Relaxed point defects in RuB (P-6m2)

Each is one defect in a periodic cell, named by the atoms that it adds and removes. Nearby atoms may have rearranged, and its site needn't be the most stable one. Unless it was free, the lattice is the bulk crystal's, which may come from another functional.

Fe in place of one B atom (B31FeRu32, net moment 4.2 μB), relaxed in r2SCAN:
64
Lattice="-1.4285 7.4226 -5.689 -7.1424 -2.4742 -5.689 -7.1424 -2.4742 5.689" pbc="T T T"
Ru -8.565 4.824 -8.461
Ru -5.72 4.952 -8.529
B -8.581 1.678 -7.134
B -10.018 4.112 -7.085
B -7.116 4.1 -7.079
Ru -8.685 0.066 -5.76
Ru -12.862 2.478 -5.693
Ru -10.013 2.487 -5.686
Ru -7.142 2.462 -5.687
Ru -4.285 2.486 -5.688
Ru -8.565 4.947 -5.682
Ru -5.706 4.944 -5.68
Ru -2.867 4.942 -5.688
B -10.016 -0.817 -4.267
Fe -7.146 -0.823 -4.267
B -14.278 1.639 -4.267
B -5.706 1.649 -4.267
B -11.446 1.66 -4.267
B -8.586 1.66 -4.267
B -9.985 4.14 -4.267
B -7.149 4.118 -4.267
B -4.279 4.12 -4.267
B -2.853 6.591 -4.267
Ru -8.565 4.947 -2.852
Ru -5.706 4.944 -2.853
Ru -9.988 -2.468 -2.847
Ru -14.282 -0.012 -2.847
Ru -11.445 0.005 -2.848
Ru -8.685 0.066 -2.774
Ru -5.603 0.058 -2.772
Ru -10.013 2.487 -2.848
Ru -7.142 2.462 -2.847
Ru -4.285 2.486 -2.846
Ru -2.867 4.942 -2.846
B -11.394 -3.311 -1.455
B -7.141 -0.826 -1.47
B -7.116 4.1 -1.455
B -14.283 -3.3 -1.375
B -12.855 -0.803 -1.449
B -10.029 -0.83 -1.4
B -4.252 -0.836 -1.39
B -2.886 1.644 -1.445
B -11.435 1.654 -1.421
B -8.581 1.678 -1.4
B -5.713 1.671 -1.396
B -10.018 4.112 -1.449
B -4.293 4.128 -1.424
Ru -12.745 -2.417 -0.073
Ru -8.565 4.824 -0.073
Ru -9.988 -2.47 0.003
Ru -8.568 -0.002 0.005
Ru -5.71 -0.005 0.007
Ru -2.846 0.006 0.002
Ru -7.14 2.462 0.003
Ru -4.303 2.48 0.003
B -11.416 -3.299 1.422
B -9.987 -0.811 1.422
B -7.137 -0.828 1.422
B -4.284 -0.816 1.422
B -8.577 1.632 1.422
B -5.72 1.629 1.422
Ru -9.988 -2.47 2.842
Ru -8.568 -0.002 2.84
Ru -5.71 -0.005 2.837

P in place of one Ru atom (B32PRu31), relaxed in r2SCAN:
64
Lattice="-1.4285 7.4226 -5.689 -7.1424 -2.4742 -5.689 -7.1424 -2.4742 5.689" pbc="T T T"
B -8.568 1.642 -7.119
B -10 4.113 -7.129
B -7.137 4.116 -7.138
Ru -11.417 -0.002 -5.69
Ru -8.562 -0.014 -5.673
Ru -5.718 -0.022 -5.673
Ru -12.878 2.464 -5.694
Ru -9.997 2.469 -5.702
Ru -7.145 2.476 -5.702
Ru -8.568 4.944 -5.728
Ru -5.712 4.939 -5.697
P -7.146 -2.119 -5.378
B -10.005 -0.835 -4.263
B -14.247 1.609 -4.255
B -11.426 1.635 -4.281
B -8.571 1.671 -4.273
B -5.714 1.669 -4.268
B -10 4.114 -4.297
B -7.137 4.116 -4.289
B -4.295 4.118 -4.27
B -2.889 6.554 -4.25
B -7.14 -0.613 -4.129
Ru -7.139 -2.44 -2.885
Ru -14.285 -0.012 -2.854
Ru -12.846 2.47 -2.853
Ru -10.001 2.471 -2.855
Ru -7.144 2.473 -2.85
Ru -8.568 4.929 -2.876
Ru -2.854 4.938 -2.854
Ru -10.001 -2.486 -2.847
Ru -11.425 -0.011 -2.844
Ru -8.594 0.03 -2.818
Ru -5.676 0.028 -2.82
Ru -4.273 2.474 -2.845
Ru -5.719 4.939 -2.846
B -9.949 4.106 -1.454
B -7.183 4.11 -1.456
B -11.433 -3.317 -1.419
B -12.859 -0.833 -1.425
B -10.01 -0.838 -1.408
B -7.132 -0.796 -1.41
B -4.253 -0.843 -1.413
B -11.43 1.638 -1.425
B -2.842 1.633 -1.421
B -8.574 1.674 -1.4
B -5.695 1.666 -1.416
B -4.291 4.113 -1.425
Ru -9.996 -2.48 -0.007
Ru -11.436 -0.015 -0.001
Ru -8.57 -0.005 0.001
Ru -5.69 -0.008 0.002
Ru -2.821 -0.01 0.001
Ru -10.004 2.459 -0.01
Ru -7.133 2.457 -0.01
B -11.407 -3.306 1.417
B -9.993 -0.833 1.414
B -7.134 -0.825 1.397
B -4.279 -0.844 1.419
B -5.698 1.641 1.417
B -8.57 1.653 1.396
Ru -9.983 -2.487 2.845
Ru -8.563 -0.007 2.844
Ru -5.711 -0.011 2.847
B -7.142 -0.879 4.22

P in place of one B atom (B31PRu32), relaxed in r2SCAN:
64
Lattice="-1.4285 7.4226 -5.689 -7.1424 -2.4742 -5.689 -7.1424 -2.4742 5.689" pbc="T T T"
Ru -8.566 4.89 -8.503
B -11.425 1.652 -7.113
B -8.569 1.675 -7.118
B -10.014 4.115 -7.097
B -7.116 4.116 -7.094
Ru -11.433 0.006 -5.687
Ru -8.622 0.034 -5.716
Ru -12.847 2.473 -5.691
Ru -10.002 2.482 -5.687
Ru -7.137 2.48 -5.688
Ru -8.566 4.947 -5.687
Ru -5.705 4.947 -5.684
B -10.044 -0.832 -4.265
P -7.139 -0.822 -4.265
B -14.249 1.62 -4.265
B -11.429 1.655 -4.265
B -8.583 1.698 -4.265
B -5.694 1.694 -4.265
B -9.99 4.134 -4.266
B -7.139 4.131 -4.265
B -4.279 4.125 -4.265
B -2.882 6.565 -4.265
Ru -12.848 -2.471 -2.844
Ru -9.998 -2.475 -2.843
Ru -14.278 -0.002 -2.843
Ru -11.433 0.005 -2.844
Ru -8.622 0.034 -2.815
Ru -5.657 0.032 -2.813
Ru -12.847 2.473 -2.839
Ru -10.002 2.483 -2.844
Ru -7.137 2.48 -2.843
Ru -4.278 2.483 -2.843
Ru -1.428 2.479 -2.843
Ru -8.566 4.947 -2.844
Ru -5.705 4.948 -2.847
Ru -2.856 4.944 -2.843
B -11.404 -3.311 -1.437
B -12.852 -0.801 -1.433
B -10.017 -0.832 -1.412
B -7.139 -0.822 -1.401
B -4.262 -0.837 -1.405
B -2.875 1.642 -1.429
B -11.425 1.652 -1.418
B -8.569 1.675 -1.412
B -5.709 1.673 -1.408
B -10.014 4.115 -1.433
B -7.116 4.116 -1.437
Ru -9.991 -2.472 0.001
Ru -12.799 -2.443 -0.028
Ru -11.42 0.008 0.001
Ru -8.571 0.004 0.001
Ru -5.706 0.003 0.002
Ru -2.855 -0.001 0.001
Ru -9.999 2.47 0.002
Ru -7.136 2.472 0.002
Ru -8.566 4.89 -0.028
B -11.381 -3.308 1.424
B -9.988 -0.819 1.424
B -7.139 -0.822 1.423
B -4.286 -0.825 1.423
B -8.567 1.643 1.424
B -5.714 1.643 1.423
Ru -9.99 -2.472 2.846
B -7.139 -0.822 4.248

W in place of one Ru atom (B32Ru31W), relaxed in r2SCAN:
64
Lattice="-1.4285 7.4226 -5.689 -7.1424 -2.4742 -5.689 -7.1424 -2.4742 5.689" pbc="T T T"
B -10.012 4.118 -9.92
Ru -7.141 2.468 -8.528
Ru -5.708 4.95 -8.528
B -11.43 1.649 -7.108
B -8.571 1.646 -7.109
B -9.997 4.126 -7.105
B -7.141 4.123 -7.109
Ru -8.575 -0.002 -5.689
Ru -12.856 2.476 -5.689
Ru -9.995 2.479 -5.689
Ru -7.14 2.471 -5.689
Ru -4.287 2.475 -5.689
Ru -5.71 4.948 -5.689
B -9.997 -0.826 -4.267
B -11.43 1.649 -4.27
B -8.571 1.646 -4.269
B -5.712 1.647 -4.268
B -9.997 4.126 -4.273
B -7.141 4.123 -4.269
B -4.282 4.123 -4.268
B -7.144 -0.81 -4.231
B -14.272 1.642 -4.231
Ru -2.863 -0.001 -2.85
Ru -10.002 2.469 -2.851
Ru -1.431 2.48 -2.85
Ru -10.005 -2.475 -2.839
Ru -7.142 -2.475 -2.819
Ru -11.426 -0.001 -2.843
Ru -8.573 0.005 -2.839
Ru -5.711 0.005 -2.838
Ru -7.141 2.468 -2.85
Ru -4.284 2.473 -2.846
Ru -2.859 4.943 -2.838
Ru -5.708 4.95 -2.85
B -10.012 4.118 -1.458
B -7.13 4.116 -1.458
B -11.433 -3.301 -1.417
B -12.854 -0.827 -1.421
B -10.002 -0.823 -1.413
B -7.143 -0.828 -1.416
B -4.282 -0.823 -1.42
B -11.425 1.649 -1.421
B -2.855 1.648 -1.422
B -8.572 1.655 -1.417
B -5.714 1.652 -1.419
Ru -12.859 -2.481 0
Ru -10 -2.47 0
Ru -7.142 -2.475 0
Ru -8.575 -0.002 0
Ru -5.716 -0.006 0
Ru -2.857 0.005 0
W 0 0 0
Ru -9.995 2.48 0
Ru -7.144 2.473 0
Ru -4.288 2.476 0
B -11.433 -3.301 1.417
B -10.002 -0.823 1.413
B -7.143 -0.828 1.416
B -4.282 -0.823 1.42
B -8.572 1.655 1.417
B -5.714 1.652 1.419
Ru -7.142 -2.475 2.819
Ru -5.711 0.005 2.838
B -7.144 -0.81 4.231

W in place of one B atom (B31Ru32W), relaxed in r2SCAN:
64
Lattice="-1.4285 7.4226 -5.689 -7.1424 -2.4742 -5.689 -7.1424 -2.4742 5.689" pbc="T T T"
Ru -5.721 4.957 -8.532
Ru -8.556 4.658 -8.432
B -8.576 1.674 -7.14
B -10.055 4.087 -7.068
B -7.061 4.072 -7.061
Ru -11.438 0.014 -5.687
Ru -8.671 0.063 -5.744
Ru -12.852 2.476 -5.695
Ru -10.013 2.483 -5.687
Ru -7.138 2.461 -5.685
Ru -4.292 2.49 -5.691
Ru -8.556 4.935 -5.702
Ru -5.7 4.945 -5.679
Ru -2.87 4.952 -5.691
B -10.062 -0.824 -4.272
B -14.239 1.607 -4.279
B -11.446 1.665 -4.266
B -8.599 1.712 -4.272
B -5.692 1.687 -4.28
B -7.146 4.121 -4.268
B -4.283 4.127 -4.273
B -9.962 4.156 -4.279
B -2.876 6.566 -4.281
W -7.157 -0.815 -3.999
Ru -14.27 -0.051 -2.856
Ru -11.49 0.001 -2.854
Ru -10.028 2.535 -2.854
Ru -4.264 2.513 -2.854
Ru -5.702 4.946 -2.857
Ru -2.876 4.916 -2.854
Ru -8.55 4.954 -2.851
Ru -9.976 -2.462 -2.849
Ru -7.137 2.456 -2.849
Ru -5.453 0.138 -2.745
Ru -8.839 0.16 -2.741
B -11.392 -3.317 -1.463
B -7.141 -0.822 -1.529
B -2.876 1.649 -1.451
B -7.104 4.109 -1.463
B -14.28 -3.298 -1.405
B -10.079 -0.856 -1.38
B -4.198 -0.861 -1.372
B -12.863 -0.817 -1.446
B -11.436 1.658 -1.428
B -8.579 1.742 -1.38
B -5.706 1.723 -1.379
B -10.006 4.133 -1.446
B -4.289 4.13 -1.429
Ru -12.76 -2.432 -0.054
Ru -8.555 4.849 -0.055
Ru -9.986 -2.472 0
Ru -8.572 0.005 -0.017
Ru -5.691 0 -0.013
Ru -2.84 0.01 0.004
Ru -7.133 2.468 0
B -11.366 -3.311 1.41
B -9.975 -0.798 1.406
B -7.129 -0.828 1.381
B -4.281 -0.813 1.421
B -8.578 1.622 1.406
B -5.718 1.607 1.41
Ru -9.945 -2.454 2.833
Ru -8.558 -0.003 2.837
Ru -5.704 -0.014 2.838

Mo in place of one Ru atom (B32MoRu31), relaxed in r2SCAN:
64
Lattice="-1.4285 7.4226 -5.689 -7.1424 -2.4742 -5.689 -7.1424 -2.4742 5.689" pbc="T T T"
B -10.002 4.124 -9.924
Ru -9.997 2.473 -8.526
Ru -7.137 2.472 -8.528
Ru -5.705 4.952 -8.528
B -8.567 1.648 -7.108
B -11.425 1.652 -7.106
B -9.993 4.128 -7.104
B -7.138 4.126 -7.108
Ru -11.425 0.003 -5.688
Ru -8.571 0.002 -5.688
Ru -5.713 -0.002 -5.688
Ru -12.851 2.477 -5.688
Ru -9.991 2.482 -5.688
Ru -7.136 2.474 -5.688
Ru -4.283 2.477 -5.688
Ru -5.707 4.95 -5.688
Ru -2.851 4.955 -5.688
B -12.853 -0.821 -4.269
B -9.991 -0.825 -4.267
B -8.567 1.648 -4.267
B -5.708 1.649 -4.266
B -11.425 1.652 -4.269
B -9.993 4.128 -4.271
B -7.138 4.126 -4.267
B -4.278 4.126 -4.266
B -7.14 -0.816 -4.235
B -14.275 1.648 -4.235
Ru -12.85 -2.468 -2.849
Ru -10 -2.473 -2.838
Ru -7.138 -2.472 -2.816
Ru -11.422 0.001 -2.843
Ru -8.569 0.007 -2.838
Ru -5.708 0.006 -2.837
Ru -9.997 2.472 -2.849
Ru -7.137 2.472 -2.848
Ru -4.28 2.476 -2.844
Ru -5.705 4.952 -2.848
B -10.002 4.123 -1.452
B -7.132 4.122 -1.451
B -11.431 -3.299 -1.415
B -12.851 -0.825 -1.42
B -9.998 -0.821 -1.413
B -7.139 -0.826 -1.415
B -4.278 -0.821 -1.419
B -2.849 1.649 -1.419
B -11.421 1.652 -1.42
B -8.568 1.659 -1.415
B -5.711 1.653 -1.417
Mo -14.281 -4.946 0.001
Ru -9.996 -2.468 0.001
Ru -7.138 -2.472 0.001
Ru -8.571 0.001 0.001
Ru -5.713 -0.005 0.001
Ru -2.855 0.005 0.001
Ru -7.138 2.475 0.001
B -11.431 -3.299 1.418
B -9.999 -0.821 1.416
B -7.139 -0.826 1.418
B -4.278 -0.821 1.422
B -8.568 1.659 1.418
Ru -10 -2.473 2.84
Ru -7.138 -2.472 2.819
Ru -8.569 0.007 2.841
B -7.14 -0.816 4.237

Mo in place of one B atom (B31MoRu32), relaxed in r2SCAN:
64
Lattice="-1.4285 7.4226 -5.689 -7.1424 -2.4742 -5.689 -7.1424 -2.4742 5.689" pbc="T T T"
Ru -5.724 4.959 -8.535
Ru -8.556 4.651 -8.439
B -8.577 1.665 -7.137
B -10.054 4.086 -7.07
B -7.064 4.071 -7.063
Ru -11.437 0.014 -5.688
Ru -8.658 0.055 -5.736
Ru -12.853 2.477 -5.696
Ru -10.012 2.481 -5.688
Ru -7.139 2.461 -5.685
Ru -4.292 2.49 -5.693
Ru -8.555 4.933 -5.704
Ru -5.702 4.946 -5.681
Ru -2.87 4.953 -5.693
B -10.059 -0.824 -4.275
B -14.242 1.609 -4.283
B -11.447 1.665 -4.266
B -8.598 1.708 -4.275
B -5.693 1.685 -4.284
B -7.145 4.12 -4.267
B -4.285 4.128 -4.273
B -9.962 4.155 -4.28
B -2.874 6.569 -4.284
Mo -7.154 -0.814 -3.955
Ru -9.975 -2.461 -2.85
Ru -14.271 -0.055 -2.855
Ru -11.493 0 -2.855
Ru -10.028 2.537 -2.855
Ru -7.138 2.454 -2.85
Ru -4.262 2.515 -2.854
Ru -5.703 4.947 -2.857
Ru -2.877 4.915 -2.854
Ru -5.446 0.143 -2.751
Ru -8.844 0.162 -2.749
B -11.396 -3.313 -1.46
B -7.139 -0.822 -1.528
B -7.11 4.11 -1.46
B -14.279 -3.298 -1.401
B -10.078 -0.855 -1.382
B -4.197 -0.86 -1.375
B -12.863 -0.823 -1.443
B -11.438 1.66 -1.431
B -8.58 1.74 -1.382
B -5.705 1.722 -1.381
B -2.87 1.654 -1.448
B -10 4.136 -1.443
B -4.29 4.131 -1.429
Ru -9.986 -2.471 -0.002
Ru -12.77 -2.438 -0.047
Ru -8.573 0.006 -0.019
Ru -5.689 0.001 -0.015
Ru -2.839 0.01 0.004
Ru -7.134 2.468 -0.002
Ru -8.556 4.862 -0.048
B -11.368 -3.309 1.406
B -9.976 -0.798 1.405
B -7.129 -0.828 1.378
B -4.28 -0.813 1.422
B -8.578 1.623 1.405
B -5.719 1.608 1.41
Ru -9.942 -2.452 2.833
Ru -7.121 -2.467 2.837
Ru -8.557 -0.004 2.837
Ru -5.705 -0.016 2.837
